Relaxed surfaces of Rb2SiZn3P4 (Ibam)

Miller indices refer to the conventional cell with roughly a = 5.6 Å, b = 11.1 Å, c = 14.2 Å. A slab's termination, or an adsorbate's site, needn't be the most stable one. Unless it was free, the lattice is the bulk crystal's, which may come from another functional.

A (001) slab (16 P, 8 Rb, 4 Si and 12 Zn atoms), relaxed in r2SCAN+rVV10:
40
Lattice="5.5972 0 0 0 11.1126 0 0 0 30.1021" pbc="T T F"
Rb 4.043 1.466 8.348
Rb 4.353 7.022 8.348
P 1.25 1.315 10.107
P 4.043 4.253 10.11
P 1.549 6.871 10.107
P 4.353 9.809 10.11
Zn 2.787 2.663 11.517
Zn 0.011 2.913 11.49
Zn 0.006 5.545 11.495
Si 2.785 5.549 11.493
Zn 0.012 8.219 11.517
Zn 2.788 8.47 11.49
Si 0.013 11.106 11.493
Zn 2.793 11.101 11.495
P 4.352 1.302 12.874
P 1.547 4.252 12.902
P 4.044 6.859 12.874
P 1.251 9.808 12.902
Rb 4.309 4.132 15.048
Rb 4.087 9.688 15.048
Rb 1.51 1.425 15.054
Rb 1.289 6.981 15.054
P 4.346 1.304 17.2
P 1.553 4.254 17.228
P 4.05 6.861 17.2
P 1.245 9.81 17.228
Zn 2.805 0.012 18.607
Si 5.584 0.007 18.609
Zn 2.81 2.643 18.612
Zn 5.585 2.893 18.585
Si 2.812 5.563 18.609
Zn 5.591 5.568 18.607
Zn 5.586 8.199 18.612
Zn 2.811 8.45 18.585
P 1.244 1.303 19.992
P 4.048 4.242 19.995
P 1.554 6.859 19.992
P 4.348 9.798 19.995
Rb 1.244 4.09 21.754
Rb 1.554 9.646 21.754

A (001) slab (16 P, 8 Rb, 4 Si and 12 Zn atoms), relaxed in r2SCAN+rVV10 with the first 16 atoms held:
40
Lattice="5.5972 0 0 0 11.1126 0 0 0 27.9409" pbc="T T F"
Rb 1.51 1.424 12.89
Rb 4.309 4.133 12.89
Rb 1.288 6.98 12.89
Rb 4.087 9.689 12.89
P 4.349 1.306 15.051
P 1.55 4.25 15.051
P 4.047 6.862 15.051
P 1.248 9.807 15.051
Si 0 0 16.44
Zn 2.799 0 16.44
Zn 2.799 2.652 16.44
Zn 0 2.904 16.44
Zn 0 5.556 16.44
Si 2.799 5.556 16.44
Zn 0 8.208 16.44
Zn 2.799 8.46 16.44
P 1.228 1.291 8.097
P 4.026 4.265 8.097
P 1.571 6.847 8.097
P 4.37 9.821 8.097
Zn 2.799 0 9.412
Zn 2.78 2.668 9.426
Zn 5.579 2.888 9.426
Zn 0 5.556 9.412
Zn 0.018 8.224 9.426
Zn 2.817 8.445 9.426
Si 0 0 9.504
Si 2.799 5.556 9.504
P 4.32 1.323 10.894
P 1.521 4.233 10.894
P 4.076 6.879 10.894
P 1.278 9.79 10.894
P 1.263 1.318 17.85
P 4.061 4.239 17.85
P 1.536 6.874 17.85
P 4.334 9.795 17.85
Rb 4.096 1.432 19.737
Rb 1.297 4.124 19.737
Rb 4.3 6.989 19.737
Rb 1.501 9.68 19.737

A (123) slab (32 P, 16 Rb, 8 Si and 24 Zn atoms), relaxed in r2SCAN+rVV10:
80
Lattice="9.4408 0 0 -3.2218 15.4409 0 0 0 26.6419" pbc="T T F"
Zn -0.299 5.954 8.191
Zn -1.041 10.027 8.221
Zn 0.597 2.172 8.339
Si -1.831 13.746 8.326
P 0.33 14.157 8.45
P 1.299 10.239 8.622
P 6.178 15.338 8.632
Rb 6.062 1.306 8.653
P 8.478 3.811 8.668
P 2.038 6.653 8.689
Rb 3.577 12.861 8.678
P 2.942 2.762 8.814
Rb 5.293 5.27 8.787
P 6.918 11.734 8.768
P -1.519 7.842 8.862
Rb 4.524 9.076 8.898
Zn 2.287 0.541 9.52
Si 0.645 8.228 9.516
Zn 1.272 4.451 9.585
Zn -0.064 12.055 9.637
Zn 0.57 14.406 11.031
Si 3.055 2.742 11.082
Zn 2.336 6.5 11.126
Zn 1.465 10.428 11.062
P 5.256 3.154 11.555
P 2.923 14.64 11.585
Rb 8.54 1.883 11.713
Rb 7.816 5.66 11.73
P 3.744 11.095 11.696
P 4.644 7.141 11.828
P 0.729 8.234 11.825
Rb 7.03 9.702 11.847
Rb 6.24 13.555 11.846
P 2.412 0.738 11.977
P 1.661 4.278 12.017
P 0.105 12.246 12.069
Zn 3.009 8.851 12.52
Si 2.307 12.652 12.535
Zn 4.779 1.004 12.638
Zn 3.917 4.932 12.601
Zn 5.497 3.346 14.004
Zn 3.138 14.859 14.041
Si 4.747 7.139 14.107
Zn 4.046 10.94 14.122
P 8.615 0.072 14.625
P 6.95 7.545 14.573
P 7.865 3.612 14.665
Rb 0.814 6.236 14.796
Rb 0.024 10.09 14.795
P 6.326 11.557 14.817
P 2.411 12.65 14.814
Rb 1.736 2.467 14.929
P 3.31 8.697 14.946
Rb -0.761 14.131 14.912
P 5.021 1.197 15.087
P 4.132 5.152 15.057
Zn 4.719 13.292 15.516
Si 7.221 1.608 15.56
Zn 6.484 5.385 15.611
Zn 5.59 9.363 15.58
Zn 7.118 7.736 17.004
Zn 7.989 3.809 17.122
Si 6.409 11.563 17.126
Zn 5.782 15.341 17.057
Rb 2.53 10.715 17.744
P 7.335 1.588 17.828
P -0.867 11.949 17.78
P 0.137 8.057 17.874
Rb 1.762 14.521 17.855
P 1.798 0.539 17.974
Rb 4.214 3.044 17.989
P 0.877 4.453 18.01
Rb 3.477 6.93 17.964
P 5.755 9.552 18.02
P 5.017 13.139 17.953
P 6.725 5.634 18.192
Zn 0.238 2.178 18.303
Si -0.555 6.045 18.316
Zn -1.345 9.764 18.421
Zn -2.087 13.838 18.451
